Relaxed surfaces of Zr2Se (P4/nmm)

Miller indices refer to the conventional cell with roughly a = 3.8 Å, c = 9.0 Å. A slab's termination, or an adsorbate's site, needn't be the most stable one. Unless it was free, the lattice is the bulk crystal's, which may come from another functional.

A (001) slab (4 Se and 8 Zr atoms), relaxed in r2SCAN:
12
Lattice="3.7871 0 0 0 3.7871 0 0 0 30.8008" pbc="T T F"
Se 2.84 2.84 7.406
Zr 0.947 0.947 8.315
Zr 2.84 2.84 10.258
Zr 0.947 0.947 11.48
Zr 2.84 2.84 13.47
Se 0.947 0.947 14.277
Se 2.84 2.84 16.524
Zr 0.947 0.947 17.331
Zr 2.84 2.84 19.32
Zr 0.947 0.947 20.543
Zr 2.84 2.84 22.486
Se 0.947 0.947 23.395

A (212) slab (14 Se and 28 Zr atoms), relaxed in r2SCAN:
42
Lattice="8.4683 0 0 1.6937 9.6419 0 0 0 25.7235" pbc="T T F"
Zr 1.364 2.325 7.756
Zr 3.897 4.226 7.884
Se 6.489 5.211 7.935
Se 7.626 0.624 8.085
Zr 3.83 1.339 8.837
Zr 3.076 9.012 8.996
Zr 6.386 2.793 9.137
Zr 8.921 4.847 9.194
Se 2.892 6.138 9.492
Se 5.647 8.401 9.57
Zr 8.047 9.427 10.417
Zr 0.474 1.893 10.483
Zr 5.491 5.642 10.635
Zr 2.965 3.536 10.685
Se 8.065 6.631 11.133
Se 2.097 8.967 11.434
Zr 2.98 0.304 11.928
Zr 5.476 2.516 11.961
Zr 8.042 4.057 12.182
Zr 2.138 6.19 12.217
Se 4.676 7.19 12.737
Se 7.18 9.592 12.986
Zr 8.023 0.95 13.506
Zr 2.12 3.083 13.541
Zr 4.686 4.624 13.763
Zr 7.182 6.836 13.795
Se 9.758 7.815 14.29
Se 2.097 0.509 14.591
Zr 7.197 3.604 15.039
Zr 4.671 1.498 15.089
Zr 1.22 5.247 15.241
Zr 3.809 7.355 15.307
Se 7.27 1.002 16.232
Se 6.208 8.381 16.154
Zr 1.241 2.293 16.53
Zr 3.776 4.347 16.587
Zr 8.779 7.77 16.728
Zr 6.332 5.801 16.886
Se 2.536 6.516 17.638
Se 3.673 1.929 17.789
Zr 6.265 2.914 17.839
Zr 8.798 4.815 17.967

A (112) slab (10 Se and 20 Zr atoms), relaxed in r2SCAN:
30
Lattice="5.3558 0 0 0 10.4966 0 0 0 27.6684" pbc="T T F"
Se 0 4.42 7.473
Zr 2.678 4.919 8.141
Zr 0 6.642 9.051
Zr 2.678 7.614 9.636
Se 2.678 2.796 9.726
Zr 0 3.572 10.188
Zr 0 9.237 10.81
Se 2.678 9.984 10.86
Zr 2.678 5.159 11.269
Se 0 1.427 11.956
Zr 0 6.262 11.976
Zr 2.678 2.098 12.404
Zr 2.678 7.978 12.962
Se 0 8.62 13.401
Zr 0 3.804 13.482
Zr 2.678 4.892 14.186
Se 2.678 0.076 14.268
Zr 0 0.717 14.706
Zr 0 6.598 15.265
Zr 2.678 2.434 15.693
Se 2.678 7.268 15.712
Zr 0 3.536 16.399
Se 0 9.209 16.808
Zr 2.678 9.955 16.858
Zr 2.678 5.124 17.48
Se 0 5.899 17.943
Zr 0 1.081 18.033
Zr 2.678 2.053 18.618
Zr 0 3.777 19.528
Se 2.678 4.275 20.195

A (110) slab (10 Se and 20 Zr atoms), relaxed in r2SCAN:
30
Lattice="5.3558 0 0 0 9.0273 0 0 0 25.7116" pbc="T T F"
Se 2.678 3.309 7.325
Se 0 5.718 7.325
Zr 2.678 0.576 7.54
Zr 0 8.451 7.54
Zr 0 2.634 7.675
Zr 2.678 6.393 7.675
Zr 0 0.644 10.208
Zr 2.678 2.623 10.152
Se 0 3.424 10.212
Se 2.678 5.603 10.212
Zr 0 6.405 10.152
Zr 2.678 8.384 10.208
Zr 2.678 0.601 12.856
Zr 0 2.601 12.856
Se 2.678 3.39 12.856
Se 0 5.637 12.856
Zr 2.678 6.426 12.856
Zr 0 8.426 12.856
Zr 0 0.644 15.504
Se 0 3.424 15.499
Se 2.678 5.603 15.499
Zr 2.678 8.384 15.504
Zr 2.678 2.623 15.56
Zr 0 6.405 15.56
Zr 0 2.634 18.037
Zr 2.678 6.393 18.037
Zr 2.678 0.576 18.171
Zr 0 8.451 18.171
Se 2.678 3.309 18.386
Se 0 5.718 18.386

A (113) slab (12 Se and 24 Zr atoms), relaxed in r2SCAN:
36
Lattice="5.3558 0 0 2.6779 12.0844 0 0 0 29.5053" pbc="T T F"
Se 5.356 3.505 7.544
Zr 2.678 3.869 8.289
Se 2.678 1.495 9.503
Zr 5.356 5.434 9.477
Zr 5.356 2.21 10.065
Zr 2.678 6.286 10.227
Zr 2.678 3.596 11.425
Se 2.678 11.883 11.408
Zr 5.356 7.661 11.697
Se 2.678 8.386 11.885
Zr 2.678 0.453 12.038
Zr 5.356 4.525 12.282
Zr 5.356 1.862 13.362
Se 5.356 10.077 13.352
Zr 2.678 6.043 13.573
Zr 2.678 10.652 13.92
Se 5.356 6.567 14.136
Zr 2.678 2.764 14.224
Zr 2.678 0.041 15.281
Se 2.678 8.323 15.37
Zr 5.356 4.238 15.585
Zr 5.356 8.848 15.933
Zr 5.356 0.944 16.143
Se 2.678 4.813 16.154
Zr 2.678 10.365 17.223
Zr 2.678 2.353 17.468
Se 5.356 6.504 17.62
Zr 2.678 7.229 17.808
Se 5.356 3.007 18.097
Zr 5.356 11.294 18.08
Zr 5.356 8.604 19.278
Zr 5.356 0.595 19.44
Se 2.678 1.31 20.002
Zr 2.678 9.456 20.028
Zr 5.356 11.021 21.216
Se 2.678 11.386 21.961

A (111) slab (10 Se and 20 Zr atoms), relaxed in r2SCAN:
30
Lattice="5.3558 0 0 2.6779 9.4162 0 0 0 27.1957" pbc="T T F"
Se 5.356 5.291 7.364
Zr 2.678 5.911 7.927
Zr 5.356 7.809 8.356
Zr 2.678 8.892 8.711
Se 5.356 2.1 9.294
Zr 2.678 1.34 9.42
Se 2.678 4.233 10.01
Zr 5.356 4.995 10.215
Zr 2.678 6.894 10.891
Zr 5.356 8.122 11.278
Zr 5.356 0.62 11.811
Se 2.678 1.354 12.074
Se 5.356 3.493 12.579
Zr 2.678 4.247 12.809
Zr 5.356 6.161 13.41
Zr 2.678 7.34 13.786
Zr 5.356 9.254 14.387
Se 5.356 0.592 14.617
Se 2.678 2.731 15.122
Zr 5.356 3.465 15.385
Zr 2.678 5.379 15.917
Zr 5.356 6.608 16.304
Zr 2.678 8.506 16.981
Se 5.356 9.269 17.185
Zr 2.678 2.745 17.776
Se 5.356 1.985 17.902
Zr 5.356 4.609 18.485
Zr 2.678 5.692 18.839
Zr 5.356 7.59 19.268
Se 2.678 8.21 19.832

A (310) slab (18 Se and 36 Zr atoms), relaxed in r2SCAN:
54
Lattice="9.0273 0 0 0 11.976 0 0 0 25.7784" pbc="T T F"
Zr 8.076 11.477 7.93
Zr 1.789 11.544 8.178
Se 1.054 5.806 8.34
Se 3.261 1.917 8.508
Zr 0.394 2.105 8.48
Se 5.617 7.872 8.557
Zr 8.265 7.811 8.813
Zr 6.334 1.789 8.875
Zr 2.737 7.827 9.046
Se 5.625 4.255 9.766
Zr 8.349 4.31 9.886
Se 3.445 10.256 9.934
Zr 2.652 4.179 9.988
Zr 6.374 10.21 9.971
Zr 0.613 10.008 10.162
Zr 8.458 0.637 10.93
Zr 2.671 0.667 11.029
Zr 6.334 6.609 11.037
Se 5.639 0.624 11.144
Zr 0.726 6.603 11.148
Se 3.481 6.526 11.202
Zr 6.397 3.017 12.249
Zr 0.638 2.987 12.308
Se 3.394 3.002 12.319
Zr 8.318 8.898 12.34
Zr 2.671 8.992 12.324
Se 5.588 8.955 12.32
Zr 0.709 11.461 13.439
Zr 2.631 5.366 13.53
Se 5.633 5.381 13.46
Zr 8.389 5.396 13.47
Se 3.439 11.405 13.458
Zr 6.356 11.367 13.454
Zr 8.301 1.781 14.631
Se 5.546 1.857 14.576
Se 3.389 7.759 14.634
Zr 2.693 1.774 14.741
Zr 6.357 7.716 14.749
Zr 0.57 7.747 14.849
Zr 8.415 10.352 15.617
Zr 6.376 4.204 15.79
Zr 2.653 10.149 15.807
Se 5.583 10.103 15.845
Zr 0.678 4.073 15.893
Se 3.402 4.128 16.012
Zr 6.29 0.556 16.733
Zr 2.693 6.594 16.903
Zr 0.762 0.572 16.965
Se 3.41 0.512 17.222
Zr 8.633 6.278 17.298
Se 5.767 6.467 17.271
Se 7.973 2.577 17.438
Zr 7.239 8.815 17.6
Zr 0.951 8.882 17.848

A (312) slab (20 Se and 40 Zr atoms), relaxed in r2SCAN:
60
Lattice="10.4966 0 0 -5.4656 10.6561 0 0 0 27.9056" pbc="T T F"
Zr 5.709 0.842 8.048
Se 3.658 2.597 8.329
Zr 8.429 2.24 8.748
Se 0.162 3.608 8.871
Zr 1.517 8.5 9.026
Zr 5.955 3.735 9.205
Se -0.825 9.655 9.598
Zr 4.167 9.921 9.669
Zr 2.759 4.634 9.887
Se 1.528 0.127 10.132
Zr -1.793 5.01 10.219
Zr 6.966 0.304 10.538
Zr 5.479 6.239 10.56
Se 0.742 6.419 10.684
Zr 4.018 1.341 10.886
Zr -0.351 1.88 11.208
Se -2.665 7.384 11.26
Zr 3.116 7.685 11.421
Zr 7.014 2.872 11.855
Se 2.138 3.09 11.959
Zr -0.084 8.745 12.066
Zr -4.569 9.141 12.267
Se -1.14 4.119 12.62
Zr 4.508 4.304 12.652
Zr 2.932 10.209 12.935
Se -2.004 10.42 13.129
Zr 1.401 5.476 13.235
Zr 7.241 5.742 13.443
Se 0.239 0.781 13.714
Zr 5.884 0.946 13.816
Zr 4.178 6.907 14.089
Se -0.673 7.072 14.192
Zr 2.821 2.111 14.463
Zr 8.661 2.376 14.67
Se -3.896 8.089 14.776
Zr 1.664 8.3 14.971
Zr 5.554 3.548 15.254
Se 0.706 3.734 15.286
Zr -1.331 9.367 15.639
Zr 4.68 9.764 15.84
Se 7.924 4.763 15.946
Zr 3.048 4.981 16.051
Zr 6.946 0.168 16.484
Se 2.23 0.469 16.646
Zr -0.084 5.972 16.698
Zr 6.044 6.511 17.019
Se 9.32 1.434 17.221
Zr 4.583 1.613 17.346
Zr 3.096 7.548 17.368
Zr 1.358 2.843 17.686
Se -1.962 7.725 17.773
Zr 7.303 3.219 18.018
Zr 0.429 8.588 18.236
Se 5.421 8.854 18.308
Zr 4.107 4.117 18.701
Zr 3.079 10.009 18.88
Se -0.596 4.245 19.035
Zr 1.633 5.613 19.157
Se 6.404 5.256 19.577
Zr 4.353 7.011 19.858

A (321) slab (22 Se and 44 Zr atoms), relaxed in r2SCAN:
66
Lattice="10.4966 0 0 3.6646 11.8227 0 0 0 26.5543" pbc="T T F"
Se 10.445 7.56 7.822
Se 3.421 6.393 8.042
Zr 8.302 9.249 7.987
Zr 5.708 7.668 8.206
Zr 8.169 6.142 8.291
Zr 11.352 5.151 8.714
Se 2.818 3.078 8.816
Zr 5.367 4.627 8.883
Zr 8.627 3.438 8.968
Se 6.284 2.041 9.055
Zr 11.011 1.769 9.291
Zr 3.683 0.574 9.699
Zr 8.325 0.283 9.826
Zr 4.636 10.681 9.817
Se 9.448 10.626 9.985
Se 12.704 9.486 10.14
Zr 7.064 9.196 10.465
Zr 10.068 7.969 10.605
Zr 4.022 7.459 10.694
Se 12.02 6.056 11.114
Zr 7.11 6.299 11.062
Zr 9.63 4.72 11.446
Se 4.76 4.868 11.424
Zr 2.227 3.394 11.639
Zr 6.858 3.063 11.743
Se 4.302 1.571 12.12
Zr 9.992 1.836 12.071
Zr 1.922 0.155 12.392
Se 7.617 0.466 12.406
Zr 8.747 10.756 12.656
Zr 13.313 10.384 12.751
Se 10.747 8.92 13.144
Zr 5.819 9.101 13.06
Se 3.414 7.755 13.41
Zr 8.343 7.574 13.494
Zr 11.345 6.291 13.804
Zr 5.414 5.92 13.898
Se 2.879 4.387 14.148
Zr 8.575 4.697 14.162
Se 6.194 3.282 14.434
Zr 11.001 3.017 14.483
Zr 3.639 1.79 14.811
Zr 8.27 1.459 14.915
Zr 0.866 0.133 15.108
Se 9.401 11.807 15.13
Se 12.638 10.619 15.44
Zr 7.051 10.376 15.492
Zr 4.093 8.706 15.949
Zr 10.139 9.216 15.86
Zr 7.097 7.479 16.089
Se 11.953 7.189 16.415
Se 4.714 6.049 16.569
Zr 2.172 4.57 16.728
Zr 9.525 5.994 16.738
Zr 6.813 4.279 16.855
Zr 9.983 3.084 17.264
Se 4.212 2.812 17.499
Zr 1.869 1.415 17.587
Zr 5.13 0.226 17.671
Se 7.678 1.774 17.739
Zr 13.306 11.525 17.841
Zr 8.453 9.007 18.348
Zr 5.992 10.533 18.263
Se 10.74 10.282 18.512
Zr 5.859 7.426 18.567
Se 3.716 9.115 18.732

A (101) slab (10 Se and 20 Zr atoms), relaxed in r2SCAN:
30
Lattice="3.7871 0 0 0 9.7896 0 0 0 32.7217" pbc="T T F"
Zr 2.84 4.85 7.994
Se 0.947 3.154 8.839
Zr 2.84 7.78 9.052
Se 2.84 0.456 9.798
Zr 0.947 5.709 10.052
Zr 2.84 3.118 10.86
Zr 0.947 8.915 11.339
Zr 2.84 6.382 12.186
Se 0.947 1.84 12.465
Zr 0.947 4.411 13.438
Se 2.84 8.888 13.387
Zr 2.84 1.884 14.513
Zr 0.947 7.379 14.738
Zr 2.84 4.828 15.687
Se 0.947 0.448 15.952
Se 2.84 7.411 16.77
Zr 0.947 3.03 17.035
Zr 2.84 0.48 17.984
Zr 0.947 5.975 18.208
Zr 2.84 3.448 19.284
Se 0.947 8.76 19.335
Se 2.84 6.018 20.257
Zr 0.947 1.477 20.536
Zr 2.84 8.733 21.383
Zr 0.947 4.741 21.861
Zr 2.84 2.149 22.67
Se 0.947 7.402 22.924
Zr 0.947 0.078 23.67
Se 2.84 4.705 23.883
Zr 0.947 3.008 24.727
